Relaxed surfaces of CoV3O9 (C2/c)

Miller indices refer to the conventional cell with roughly a = 14.0 Å, b = 7.0 Å, c = 10.0 Å, beta = 125.8°. A slab's termination, or an adsorbate's site, needn't be the most stable one. Unless it was free, the lattice is the bulk crystal's, which may come from another functional.

A (100) slab (4 Co, 36 O and 12 V atoms), relaxed in r2SCAN+U:
52
Lattice="6.9552 0 0 0 9.9872 0 0 0 25.7928" pbc="T T F"
O 4.318 4.24 7.447
O 2.649 9.078 7.537
Co 2.834 0.565 8.617
O 3.586 2.116 8.705
O 3.39 6.771 8.717
O 1.077 0.716 8.913
V 4.563 3.617 8.863
V 2.422 8.005 8.852
O 0.734 7.445 9.028
O 6.159 2.712 9.071
O 5.859 5.256 9.324
V 0.009 1.507 9.98
V 6.829 6.321 10.09
O 3.089 9.281 10.057
O 3.566 4.259 10.228
O 5.711 0.429 10.636
O 1.102 5.456 10.953
O 0.874 2.175 11.221
O 5.944 7.265 11.2
V 4.161 9.969 11.402
V 2.704 4.955 11.552
O 3.348 1.277 11.989
O 3.513 6.278 12.136
O 4.37 8.892 12.624
O 2.464 3.847 12.77
Co 5.184 7.038 12.857
Co 1.707 2.049 12.973
O 5.937 5.235 13.058
O 0.901 0.197 13.204
O 0.042 2.814 13.703
O 6.825 7.811 13.826
V 6.183 4.138 14.282
V 0.685 9.102 14.421
O 2.484 1.816 14.625
O 4.356 6.914 14.608
O 4.582 3.636 14.886
O 2.228 8.649 15.195
O 0.082 4.854 15.601
V 3.353 2.767 15.74
O 6.56 9.794 15.756
V 3.49 7.581 15.85
O 2.367 3.831 16.493
O 4.214 1.655 16.811
O 2.701 6.368 16.765
O 4.559 8.374 16.914
V 5.901 1.08 16.966
V 1.102 5.465 16.963
O 6.875 2.309 17.094
O 0.144 6.987 17.131
Co 6.321 8.521 17.199
O 6.135 0.009 18.281
O 0.841 4.847 18.379

A (100) slab with H2O added as an adsorbate (4 Co, 2 H, 37 O and 12 V atoms), relaxed in r2SCAN+U with the first 15 atoms held:
55
Lattice="6.9552 0 0 0 9.9872 0 0 0 25.7928" pbc="T T F"
O 4.283 4.234 6.172
O 2.722 9.095 6.267
Co 2.751 0.692 7.24
O 3.771 2.042 7.452
O 3.508 6.843 7.533
V 4.613 3.699 7.608
V 2.5 8.051 7.612
O 0.937 0.73 7.654
O 0.825 7.436 7.793
O 6.198 2.807 7.874
O 5.839 5.292 8.017
V 6.909 1.53 8.762
V 6.835 6.339 8.814
O 3.062 9.308 8.849
O 3.502 4.226 8.897
O 5.676 0.465 9.428
O 1.044 5.415 9.699
O 5.95 7.248 9.93
O 0.911 2.167 9.976
V 4.121 9.975 10.168
V 2.67 4.942 10.258
O 3.362 1.301 10.795
O 3.502 6.266 10.779
O 4.344 8.875 11.369
O 2.473 3.864 11.502
Co 5.141 7.045 11.603
Co 1.71 2.039 11.693
O 5.883 5.213 11.828
O 1 0.164 11.863
O 6.939 2.792 12.417
O 6.732 7.86 12.52
V 6.157 4.102 13.027
V 0.615 9.147 13.112
O 4.266 6.886 13.293
O 2.443 1.901 13.407
O 4.593 3.643 13.757
O 2.125 8.595 13.93
O 6.523 0.04 14.254
O 0.203 4.81 14.294
V 3.388 7.555 14.541
V 3.364 2.716 14.571
O 2.411 3.749 15.436
O 4.251 1.528 15.549
O 2.763 6.275 15.55
O 0.306 7.055 15.637
O 4.431 8.374 15.565
V 5.943 0.927 15.684
V 1.132 5.435 15.652
O 6.864 2.187 15.903
Co 6.098 8.096 16.416
O 6.244 9.79 17.003
O 0.613 4.962 17.089
H 4.587 6.3 17.396
H 6.093 5.898 17.627
O 5.448 6.643 17.678

A (100) slab with H2O added as an adsorbate (4 Co, 2 H, 37 O and 12 V atoms), relaxed in r2SCAN+U with the first 15 atoms held:
55
Lattice="6.9552 0 0 0 9.9872 0 0 0 25.7928" pbc="T T F"
O 4.283 4.234 6.172
O 2.722 9.095 6.267
Co 2.751 0.692 7.24
O 3.771 2.042 7.452
O 3.508 6.843 7.533
V 4.613 3.699 7.608
V 2.5 8.051 7.612
O 0.937 0.73 7.654
O 0.825 7.436 7.793
O 6.198 2.807 7.874
O 5.839 5.292 8.017
V 6.909 1.53 8.762
V 6.835 6.339 8.814
O 3.062 9.308 8.849
O 3.502 4.226 8.897
O 5.677 0.464 9.429
O 1.042 5.412 9.698
O 5.953 7.247 9.933
O 0.912 2.169 9.974
V 4.12 9.976 10.167
V 2.67 4.943 10.256
O 3.364 1.305 10.791
O 3.503 6.269 10.769
O 4.336 8.875 11.369
O 2.478 3.867 11.503
Co 5.134 7.049 11.603
Co 1.714 2.041 11.692
O 5.888 5.221 11.835
O 1.004 0.166 11.859
O 6.953 2.801 12.418
O 6.703 7.879 12.534
V 6.169 4.11 13.032
V 0.606 9.161 13.114
O 4.237 6.866 13.284
O 2.455 1.902 13.406
O 4.609 3.639 13.762
O 2.107 8.584 13.928
O 6.535 0.078 14.251
O 0.216 4.819 14.297
V 3.378 7.554 14.535
V 3.373 2.717 14.57
O 2.422 3.759 15.429
O 4.441 8.399 15.517
O 4.249 1.531 15.556
O 2.777 6.288 15.582
V 5.94 0.92 15.7
V 1.148 5.427 15.663
O 0.316 7.05 15.664
O 6.857 2.176 15.957
Co 6.076 8.071 16.414
O 6.227 9.764 17.004
O 0.62 4.944 17.089
H 4.503 6.242 17.249
H 5.987 5.851 17.593
O 5.339 6.59 17.598

A (100) slab with H2O added as an adsorbate (4 Co, 2 H, 37 O and 12 V atoms, net moment 4 μB), relaxed in r2SCAN+U with the first 15 atoms held:
55
Lattice="6.9552 0 0 0 9.9872 0 0 0 25.7928" pbc="T T F"
O 4.283 4.234 6.172
O 2.722 9.095 6.267
Co 2.751 0.692 7.24
O 3.771 2.042 7.452
O 3.508 6.843 7.533
V 4.613 3.699 7.608
V 2.5 8.051 7.612
O 0.937 0.73 7.654
O 0.825 7.436 7.793
O 6.198 2.807 7.874
O 5.839 5.292 8.017
V 6.909 1.53 8.762
V 6.835 6.339 8.814
O 3.062 9.308 8.849
O 3.502 4.226 8.897
O 5.684 0.453 9.417
O 1.051 5.424 9.714
O 5.926 7.212 9.928
O 0.882 2.205 9.98
V 4.128 9.974 10.157
V 2.675 4.935 10.267
O 3.376 1.313 10.774
O 3.516 6.237 10.818
O 4.35 8.879 11.356
O 2.498 3.833 11.502
Co 5.158 7.042 11.637
Co 1.736 2.034 11.664
O 1.043 0.176 11.779
O 5.908 5.219 11.969
O 6.804 7.831 12.412
O 0.143 2.871 12.572
V 0.604 9.159 13.025
V 6.189 4.108 13.161
O 4.327 7.024 13.326
O 2.527 1.748 13.395
O 4.611 3.48 13.74
O 6.411 0.018 14.046
O 2.053 8.627 13.954
V 3.325 7.585 14.549
V 3.401 2.558 14.554
O 0.006 4.869 14.561
O 2.359 3.643 15.391
O 2.641 6.244 15.373
V 5.934 0.703 15.627
O 4.221 1.408 15.551
O 4.221 8.441 15.695
V 1.284 5.083 15.76
O 6.878 1.937 15.917
O 0.397 7.072 16.188
H 1.059 7.769 16.272
Co 5.722 7.774 16.524
O 6.327 9.492 16.787
O 5.031 6.261 17.05
O 0.832 4.736 17.227
H 5.726 5.647 17.338

A (100) slab with H2O added as an adsorbate (4 Co, 2 H, 37 O and 12 V atoms, net moment 2 μB), relaxed in r2SCAN+U with the first 15 atoms held:
55
Lattice="6.9552 0 0 0 9.9872 0 0 0 25.7928" pbc="T T F"
O 4.283 4.234 6.172
O 2.722 9.095 6.267
Co 2.751 0.692 7.24
O 3.771 2.042 7.452
O 3.508 6.843 7.533
V 4.613 3.699 7.608
V 2.5 8.051 7.612
O 0.937 0.73 7.654
O 0.825 7.436 7.793
O 6.198 2.807 7.874
O 5.839 5.292 8.017
V 6.909 1.53 8.762
V 6.835 6.339 8.814
O 3.062 9.308 8.849
O 3.502 4.226 8.897
O 5.684 0.453 9.417
O 1.052 5.425 9.713
O 5.926 7.21 9.93
O 0.88 2.206 9.98
V 4.128 9.973 10.157
V 2.676 4.934 10.267
O 3.374 1.312 10.774
O 3.518 6.234 10.823
O 4.351 8.878 11.355
O 2.499 3.831 11.5
Co 5.158 7.04 11.641
Co 1.735 2.032 11.663
O 1.04 0.172 11.772
O 5.911 5.224 11.984
O 6.804 7.829 12.411
O 0.149 2.872 12.577
V 0.602 9.158 13.021
V 6.19 4.104 13.17
O 4.328 7.039 13.333
O 2.524 1.739 13.393
O 4.61 3.467 13.737
O 2.054 8.634 13.947
O 6.403 0.019 14.036
V 3.403 2.544 14.551
O 0.001 4.852 14.579
V 3.316 7.589 14.552
O 2.623 6.237 15.35
O 2.367 3.628 15.395
O 4.223 1.393 15.55
V 5.934 0.692 15.623
O 4.193 8.442 15.718
V 1.293 5.063 15.765
O 6.878 1.925 15.92
O 0.401 7.068 16.202
H 1.06 7.746 16.395
Co 5.715 7.756 16.491
O 6.331 9.469 16.772
O 5.028 6.213 16.913
O 0.856 4.73 17.241
H 5.722 5.6 17.201

A (100) slab with H2O added as an adsorbate (4 Co, 2 H, 37 O and 12 V atoms), relaxed in r2SCAN+U with the first 15 atoms held:
55
Lattice="6.9552 0 0 0 9.9872 0 0 0 25.7928" pbc="T T F"
O 4.283 4.234 6.172
O 2.722 9.095 6.267
Co 2.751 0.692 7.24
O 3.771 2.042 7.452
O 3.508 6.843 7.533
V 4.613 3.699 7.608
V 2.5 8.051 7.612
O 0.937 0.73 7.654
O 0.825 7.436 7.793
O 6.198 2.807 7.874
O 5.839 5.292 8.017
V 6.909 1.53 8.762
V 6.835 6.339 8.814
O 3.062 9.308 8.849
O 3.502 4.226 8.897
O 5.674 0.467 9.422
O 1.05 5.416 9.698
O 5.959 7.239 9.941
O 0.881 2.192 9.99
V 4.119 9.977 10.165
V 2.676 4.944 10.258
O 3.352 1.302 10.785
O 3.524 6.258 10.761
O 4.344 8.882 11.368
O 2.496 3.855 11.504
Co 5.16 7.063 11.628
Co 1.712 2.052 11.68
O 1.002 0.194 11.873
O 5.934 5.228 11.877
O 6.73 7.89 12.542
O 0.119 2.888 12.567
V 6.179 4.159 13.11
V 0.621 9.178 13.135
O 4.245 6.858 13.258
O 2.517 1.82 13.404
O 4.586 3.58 13.714
O 2.149 8.636 13.936
O 6.548 0.097 14.24
V 3.376 2.674 14.542
O 0.008 4.965 14.471
V 3.4 7.561 14.523
O 2.33 3.764 15.353
O 2.696 6.326 15.514
O 4.476 8.345 15.531
O 4.218 1.534 15.551
V 5.939 0.907 15.708
V 1.24 5.237 15.707
O 0.362 7.219 15.928
O 6.845 2.177 15.957
H 1.12 7.677 16.312
Co 5.822 8.009 16.836
O 6.199 9.808 17.013
O 0.758 4.914 17.169
H 5.949 6.022 18.101
O 5.569 6.908 18.182

A (100) slab with H2O added as an adsorbate (4 Co, 2 H, 37 O and 12 V atoms), relaxed in r2SCAN+U with the first 15 atoms held:
55
Lattice="6.9552 0 0 0 9.9872 0 0 0 25.7928" pbc="T T F"
O 4.283 4.234 6.172
O 2.722 9.095 6.267
Co 2.751 0.692 7.24
O 3.771 2.042 7.452
O 3.508 6.843 7.533
V 4.613 3.699 7.608
V 2.5 8.051 7.612
O 0.937 0.73 7.654
O 0.825 7.436 7.793
O 6.198 2.807 7.874
O 5.839 5.292 8.017
V 6.909 1.53 8.762
V 6.835 6.339 8.814
O 3.062 9.308 8.849
O 3.502 4.226 8.897
O 5.675 0.466 9.431
O 1.04 5.406 9.693
O 0.908 2.171 9.977
O 5.97 7.246 9.95
V 4.115 9.982 10.166
V 2.672 4.947 10.251
O 3.516 6.275 10.73
O 3.357 1.31 10.79
O 4.318 8.879 11.367
O 2.495 3.876 11.508
Co 5.128 7.068 11.614
Co 1.72 2.057 11.695
O 0.988 0.184 11.878
O 5.923 5.263 11.885
O 0.038 2.841 12.436
O 6.624 7.939 12.605
V 6.195 4.134 13.065
O 4.14 6.819 13.238
V 0.578 9.206 13.15
O 2.473 1.904 13.414
O 4.63 3.619 13.761
O 2.072 8.586 13.941
O 6.594 0.18 14.307
O 0.197 4.814 14.377
V 3.361 7.557 14.51
V 3.388 2.72 14.575
O 2.444 3.794 15.423
O 4.501 8.423 15.372
O 4.238 1.539 15.579
O 2.816 6.324 15.64
V 1.191 5.409 15.718
O 0.337 7.039 15.738
V 5.926 0.92 15.781
O 6.821 2.166 16.144
Co 6.042 8.03 16.416
H 4.29 6.259 16.948
O 6.16 9.714 17.046
O 0.693 4.923 17.142
O 5.095 6.543 17.427
H 5.678 5.77 17.521

A (100) slab with NH3 added as an adsorbate (4 Co, 3 H, 1 N, 36 O and 12 V atoms, net moment 2 μB), relaxed in r2SCAN+U with the first 15 atoms held:
56
Lattice="6.9552 0 0 0 9.9872 0 0 0 25.7928" pbc="T T F"
O 4.283 4.234 6.172
O 2.722 9.095 6.267
Co 2.751 0.692 7.24
O 3.771 2.042 7.452
O 3.508 6.843 7.533
V 4.613 3.699 7.608
V 2.5 8.051 7.612
O 0.937 0.73 7.654
O 0.825 7.436 7.793
O 6.198 2.807 7.874
O 5.839 5.292 8.017
V 6.909 1.53 8.762
V 6.835 6.339 8.814
O 3.062 9.308 8.849
O 3.502 4.226 8.897
O 5.681 0.458 9.417
O 1.045 5.421 9.712
O 5.931 7.24 9.918
O 0.899 2.173 9.982
V 4.128 9.97 10.161
V 2.674 4.943 10.265
O 3.363 1.297 10.77
O 3.496 6.265 10.821
O 4.359 8.878 11.368
O 2.491 3.854 11.498
Co 5.142 7.036 11.604
Co 1.715 2.039 11.686
O 0.964 0.152 11.837
O 5.843 5.229 11.892
O 6.811 7.789 12.444
O 0.055 2.853 12.473
V 6.177 4.129 13.095
V 0.602 9.108 13.065
O 2.46 1.805 13.359
O 4.34 7.042 13.367
O 4.634 3.568 13.784
O 2.085 8.609 13.957
O 6.373 9.902 14.167
O 0.127 4.874 14.401
V 3.384 2.615 14.535
V 3.356 7.588 14.588
O 2.438 3.583 15.403
O 2.716 6.206 15.422
V 5.849 0.72 15.617
O 4.232 1.383 15.553
V 1.048 5.525 15.779
O 4.271 8.435 15.752
O 6.837 1.915 15.869
O 0.293 7.066 16.032
Co 5.716 7.705 16.679
H 4.143 5.91 16.892
O 6.227 9.551 17.048
O 0.788 4.756 17.144
N 5.033 6.207 17.289
H 5.676 5.424 17.398
H 0.099 9.727 17.511

A (100) slab with NH3 added as an adsorbate (4 Co, 3 H, 1 N, 36 O and 12 V atoms, net moment 2 μB), relaxed in r2SCAN+U with the first 15 atoms held:
56
Lattice="6.9552 0 0 0 9.9872 0 0 0 25.7928" pbc="T T F"
O 4.283 4.234 6.172
O 2.722 9.095 6.267
Co 2.751 0.692 7.24
O 3.771 2.042 7.452
O 3.508 6.843 7.533
V 4.613 3.699 7.608
V 2.5 8.051 7.612
O 0.937 0.73 7.654
O 0.825 7.436 7.793
O 6.198 2.807 7.874
O 5.839 5.292 8.017
V 6.909 1.53 8.762
V 6.835 6.339 8.814
O 3.062 9.308 8.849
O 3.502 4.226 8.897
O 5.656 0.489 9.429
O 1.052 5.427 9.701
O 5.947 7.275 9.904
O 0.899 2.139 9.997
V 4.113 9.97 10.179
V 2.673 4.942 10.261
O 3.311 1.254 10.83
O 3.506 6.261 10.809
O 4.365 8.86 11.37
O 2.452 3.858 11.491
Co 5.16 7.033 11.572
Co 1.657 2.049 11.739
O 5.902 5.212 11.75
O 0.828 0.235 12.053
O 6.878 2.79 12.425
O 6.816 7.809 12.49
V 6.141 4.145 12.999
V 0.645 9.059 13.193
O 4.432 6.895 13.324
O 2.41 1.95 13.417
O 4.56 3.764 13.722
O 2.265 8.618 13.798
O 0.214 4.836 14.24
V 3.366 2.794 14.549
V 3.485 7.58 14.509
O 6.588 9.73 14.601
O 2.734 6.319 15.436
O 0.282 7.234 15.361
O 4.304 1.612 15.513
O 2.437 3.759 15.452
V 1.045 5.674 15.558
O 4.43 8.41 15.609
V 5.966 1.05 15.734
O 6.946 2.281 15.825
Co 6.26 8.506 16.153
O 0.619 5.223 17.034
O 6.131 0.046 17.151
H 6.551 6.592 17.711
H 4.991 7.174 17.726
N 5.972 7.444 17.729
H 6.153 7.995 18.562

A (100) slab with NH3 added as an adsorbate (4 Co, 3 H, 1 N, 36 O and 12 V atoms), relaxed in r2SCAN+U with the first 15 atoms held:
56
Lattice="6.9552 0 0 0 9.9872 0 0 0 25.7928" pbc="T T F"
O 4.283 4.234 6.172
O 2.722 9.095 6.267
Co 2.751 0.692 7.24
O 3.771 2.042 7.452
O 3.508 6.843 7.533
V 4.613 3.699 7.608
V 2.5 8.051 7.612
O 0.937 0.73 7.654
O 0.825 7.436 7.793
O 6.198 2.807 7.874
O 5.839 5.292 8.017
V 6.909 1.53 8.762
V 6.835 6.339 8.814
O 3.062 9.308 8.849
O 3.502 4.226 8.897
O 5.673 0.468 9.433
O 1.038 5.41 9.699
O 5.965 7.245 9.948
O 0.903 2.179 9.975
V 4.112 9.985 10.166
V 2.672 4.943 10.253
O 3.525 6.262 10.736
O 3.354 1.311 10.794
O 4.309 8.878 11.365
O 2.5 3.869 11.507
Co 5.137 7.072 11.612
Co 1.72 2.059 11.701
O 0.968 0.199 11.852
O 5.931 5.292 11.952
O 0.055 2.866 12.452
O 6.6 7.958 12.601
V 6.182 4.126 13.105
V 0.552 9.236 13.135
O 4.107 6.837 13.232
O 2.452 1.883 13.429
O 4.608 3.569 13.736
O 2.051 8.615 13.917
O 6.582 0.213 14.277
O 0.114 4.765 14.482
V 3.33 7.587 14.487
V 3.37 2.702 14.587
O 4.481 8.483 15.346
O 2.438 3.822 15.407
O 4.208 1.535 15.604
O 2.773 6.379 15.622
V 1.194 5.405 15.742
O 0.307 7.045 15.712
V 5.908 0.88 15.798
O 6.796 2.124 16.198
Co 5.925 7.912 16.377
O 6.176 9.666 17.019
O 0.797 4.968 17.209
H 4.081 6.412 17.305
N 4.943 6.732 17.754
H 5.523 5.918 17.951
H 4.702 7.181 18.629

A (100) slab with NH3 added as an adsorbate (4 Co, 3 H, 1 N, 36 O and 12 V atoms), relaxed in r2SCAN+U with the first 15 atoms held:
56
Lattice="6.9552 0 0 0 9.9872 0 0 0 25.7928" pbc="T T F"
O 4.283 4.234 6.172
O 2.722 9.095 6.267
Co 2.751 0.692 7.24
O 3.771 2.042 7.452
O 3.508 6.843 7.533
V 4.613 3.699 7.608
V 2.5 8.051 7.612
O 0.937 0.73 7.654
O 0.825 7.436 7.793
O 6.198 2.807 7.874
O 5.839 5.292 8.017
V 6.909 1.53 8.762
V 6.835 6.339 8.814
O 3.062 9.308 8.849
O 3.502 4.226 8.897
O 5.676 0.466 9.431
O 1.041 5.408 9.694
O 5.968 7.245 9.949
O 0.908 2.173 9.974
V 4.116 9.982 10.165
V 2.672 4.944 10.253
O 3.519 6.267 10.739
O 3.357 1.309 10.788
O 4.318 8.879 11.367
O 2.493 3.872 11.507
Co 5.133 7.067 11.614
Co 1.717 2.056 11.695
O 0.974 0.186 11.87
O 5.931 5.272 11.903
O 0.036 2.84 12.433
O 6.625 7.94 12.606
V 6.19 4.126 13.072
V 0.572 9.212 13.147
O 4.146 6.838 13.241
O 2.461 1.884 13.411
O 4.615 3.605 13.735
O 2.063 8.594 13.94
O 6.585 0.173 14.316
O 0.164 4.777 14.412
V 3.35 7.563 14.508
V 3.38 2.712 14.563
O 2.438 3.784 15.404
O 4.469 8.428 15.405
O 4.234 1.543 15.583
O 2.777 6.326 15.604
V 1.179 5.407 15.729
V 5.922 0.936 15.78
O 0.288 7.004 15.766
O 6.819 2.184 16.136
Co 6.023 8.052 16.418
O 6.144 9.742 17.058
O 0.776 4.915 17.182
H 4.328 6.289 17.199
N 5.167 6.645 17.659
H 5.829 5.876 17.765
H 4.905 6.976 18.58

A (100) slab (4 Co, 36 O and 12 V atoms), relaxed in r2SCAN+U with the first 15 atoms held:
52
Lattice="6.9552 0 0 0 9.9872 0 0 0 25.7928" pbc="T T F"
O 4.283 4.234 6.172
O 2.722 9.095 6.267
Co 2.751 0.692 7.24
O 3.771 2.042 7.452
O 3.508 6.843 7.533
V 4.613 3.699 7.608
V 2.5 8.051 7.612
O 0.937 0.73 7.654
O 0.825 7.436 7.793
O 6.198 2.807 7.874
O 5.839 5.292 8.017
V 6.909 1.53 8.762
V 6.835 6.339 8.814
O 3.062 9.308 8.849
O 3.502 4.226 8.897
O 5.669 0.474 9.424
O 1.053 5.422 9.697
O 5.953 7.253 9.926
O 0.896 2.165 9.988
V 4.12 9.97 10.17
V 2.675 4.942 10.261
O 3.337 1.277 10.8
O 3.514 6.256 10.797
O 4.358 8.87 11.369
O 2.472 3.854 11.495
Co 5.156 7.04 11.608
Co 1.691 2.048 11.706
O 5.936 5.232 11.813
O 0.892 0.214 11.942
O 0.037 2.832 12.488
O 6.787 7.82 12.521
V 6.16 4.144 13.043
V 0.636 9.107 13.143
O 4.342 6.9 13.315
O 2.474 1.842 13.392
O 4.548 3.655 13.631
O 2.179 8.6 13.891
O 0.054 4.862 14.39
V 3.363 2.747 14.505
O 6.548 9.782 14.466
V 3.424 7.552 14.553
O 2.372 3.801 15.305
O 4.293 1.642 15.53
O 2.724 6.292 15.477
O 4.422 8.369 15.63
V 5.974 1.04 15.706
V 1.145 5.38 15.703
O 0.017 2.256 15.79
O 0.286 7.04 15.848
Co 6.233 8.394 16.067
O 6.2 9.977 17.046
O 0.793 4.851 17.135
